Relaxed structures: P6/mmm YCu5(10-10) on C2/m Ni3Sn4(100)

1 cell of YCu5(10-10) on 1 of Ni3Sn4(100), with [0001] along [010]; the film is strained by +4.1% and +0.8% in the plane and −2.1% along its normal. The learned potential PET-MAD placed the film on the substrate, for up to three pairs of terminations. DFT then relaxed up to 6 Å on each side of the interface, with the rest of the substrate held and the rest of the film rigid, and the same atoms of each slab alone.

The interface (15 Cu, 6 Ni, 8 Sn and 3 Y atoms), relaxed in r2SCAN+rVV10:
32
Lattice="4.0406 0 0 0 5.2005 0 0 0 38.4" pbc="T T F"
Sn 2.018 0.593 7.637
Sn 4.037 3.583 8.572
Ni 4.037 1.033 9.355
Ni 2.02 4.712 10.089
Sn 2.018 2.146 10.535
Sn 4.04 4.986 11.704
Ni 2.019 3.622 12.581
Sn 0 2.207 13.445
Sn 2.019 5.097 14.63
Ni 2.02 2.534 15.103
Ni 0 1.045 15.867
Sn 0 3.66 16.546
Sn 2.02 1.426 17.528
Ni 0.001 0.106 18.458
Y 4.033 2.731 19.756
Cu 2.022 5.192 19.787
Cu 0.002 0.087 21.125
Cu 2.022 1.345 21.904
Cu 2.021 3.947 21.896
Cu 0.005 2.644 22.615
Y 4.021 0.058 23.994
Cu 2.025 2.659 24.004
Cu 0.007 2.659 25.383
Cu 2.027 1.36 26.113
Cu 2.027 3.96 26.109
Cu 0.007 0.06 26.822
Cu 2.026 0.058 28.208
Y 4.04 2.66 28.211
Cu 0.005 0.059 29.726
Cu 2.024 1.432 30.202
Cu 2.024 3.885 30.203
Cu 0.003 2.657 30.893

The slab of C2/m Ni3Sn4(100) alone (6 Ni and 8 Sn atoms), relaxed in r2SCAN+rVV10:
14
Lattice="4.0406 0 0 0 5.2005 0 0 0 24" pbc="T T F"
Sn 2.018 0.593 6.743
Sn 4.037 3.583 7.678
Ni 4.037 1.033 8.461
Ni 2.02 4.712 9.194
Sn 2.018 2.146 9.641
Sn 4.04 4.986 10.81
Ni 2.019 3.622 11.687
Sn 4.04 2.224 12.535
Sn 2.019 5.12 13.714
Ni 2.019 2.574 14.241
Ni 4.04 1.053 14.863
Sn 4.04 3.643 15.627
Sn 2.019 1.511 16.663
Ni 4.039 0.243 17.264

The strained slab of P6/mmm YCu5(10-10) alone (15 Cu and 3 Y atoms), relaxed in r2SCAN+rVV10:
18
Lattice="4.0406 0 0 0 5.2005 0 0 0 25.6" pbc="T T F"
Cu 2.027 0.049 7.236
Y 4.039 2.643 7.303
Cu 0.007 0.044 8.601
Cu 2.027 1.384 9.279
Cu 2.027 3.91 9.277
Cu 0.008 2.65 10.062
Y 0.002 0.05 11.434
Cu 2.029 2.647 11.434
Cu 0.009 2.65 12.81
Cu 2.029 1.351 13.54
Cu 2.03 3.951 13.536
Cu 0.009 0.051 14.249
Cu 2.028 0.049 15.635
Y 0.001 2.651 15.638
Cu 0.007 0.05 17.153
Cu 2.026 1.423 17.629
Cu 2.026 3.876 17.63
Cu 0.005 2.648 18.32

The interface (15 Cu, 6 Ni, 8 Sn and 3 Y atoms), relaxed in r2SCAN+rVV10:
32
Lattice="4.0406 0 0 0 5.2005 0 0 0 35.84" pbc="T T F"
Sn 2.018 0.593 6.569
Sn 4.037 3.583 7.504
Ni 4.037 1.033 8.287
Ni 2.02 4.712 9.021
Sn 2.018 2.146 9.468
Sn 4.04 4.986 10.637
Ni 2.019 3.622 11.514
Sn 4.037 2.225 12.384
Sn 2.015 5.134 13.516
Ni 2.015 2.572 14.074
Ni 4.035 1.068 14.781
Sn 4.035 3.684 15.433
Sn 2.012 1.305 16.431
Ni 4.031 0.061 17.371
Cu 4.018 2.642 17.95
Cu 1.995 3.995 18.662
Cu 1.994 1.394 18.969
Cu 4.012 0.027 19.667
Y 4.016 2.634 20.861
Cu 1.991 5.168 20.961
Cu 4.01 5.198 22.319
Cu 1.99 1.264 23.052
Cu 1.989 3.865 23.056
Cu 4.01 2.564 23.782
Cu 1.989 2.562 25.147
Y 4.01 5.167 25.145
Cu 4.009 2.566 26.504
Cu 1.987 1.279 27.27
Cu 1.988 3.851 27.263
Cu 4.008 5.164 27.972
Y 4.006 2.562 29.241
Cu 1.984 5.16 29.309

The strained slab of P6/mmm YCu5(10-10) alone (15 Cu and 3 Y atoms), relaxed in r2SCAN+rVV10:
18
Lattice="4.0406 0 0 0 5.2005 0 0 0 25.6" pbc="T T F"
Cu 3.992 2.573 7.284
Cu 1.972 1.338 7.947
Cu 1.972 3.808 7.947
Cu 3.992 5.174 8.391
Y 3.992 2.574 9.937
Cu 1.972 5.174 9.951
Cu 3.993 5.175 11.343
Cu 1.973 1.275 12.063
Cu 1.972 3.875 12.066
Cu 3.993 2.574 12.793
Cu 1.972 2.572 14.157
Y 3.993 5.177 14.155
Cu 3.992 2.576 15.514
Cu 1.971 1.29 16.28
Cu 1.972 3.861 16.273
Cu 3.991 5.174 16.982
Y 3.989 2.572 18.251
Cu 1.968 5.17 18.32

The interface (15 Cu, 6 Ni, 8 Sn and 3 Y atoms), relaxed in r2SCAN+rVV10:
32
Lattice="4.0406 0 0 0 5.2005 0 0 0 38.4" pbc="T T F"
Sn 4.038 3.753 7.65
Ni 0 1.063 8.434
Ni 2.018 4.776 9.106
Sn 2.018 2.205 9.402
Sn 4.04 4.99 10.72
Ni 2.02 3.611 11.554
Sn 0 2.22 12.361
Sn 2.022 5.152 13.53
Ni 2.022 2.538 14.052
Ni 0.002 1.079 14.864
Sn 0.002 3.682 15.373
Sn 2.023 1.32 16.505
Ni 0.004 5.196 17.418
Sn 2.025 3.769 18.058
Cu 0.007 4.055 19.69
Y 2.039 1.185 19.761
Cu 2.029 3.82 21.113
Cu 0.011 0.009 21.846
Cu 0.01 2.584 21.76
Cu 2.029 1.329 22.573
Cu 0.009 1.332 23.939
Y 2.045 3.922 23.934
Cu 2.029 1.334 25.322
Cu 0.009 2.635 26.048
Cu 0.009 0.035 26.052
Cu 2.03 3.936 26.761
Y 2.022 1.335 28.149
Cu 0.008 3.934 28.146
Cu 2.027 3.934 29.665
Cu 0.005 0.107 30.141
Cu 0.006 2.56 30.142
Cu 2.025 1.332 30.832

The slab of C2/m Ni3Sn4(100) alone (6 Ni and 8 Sn atoms), relaxed in r2SCAN+rVV10:
14
Lattice="4.0406 0 0 0 5.2005 0 0 0 24" pbc="T T F"
Sn 4.038 3.753 6.741
Ni 0 1.063 7.525
Ni 2.018 4.776 8.197
Sn 2.018 2.205 8.493
Sn 4.04 4.99 9.811
Ni 2.02 3.611 10.645
Sn 0 2.22 11.453
Sn 2.02 5.151 12.647
Ni 2.02 2.523 13.123
Ni 0 1.066 13.98
Sn 0 3.643 14.448
Sn 2.02 1.457 15.668
Ni 4.04 5.166 16.361
Sn 2.02 3.926 17.229
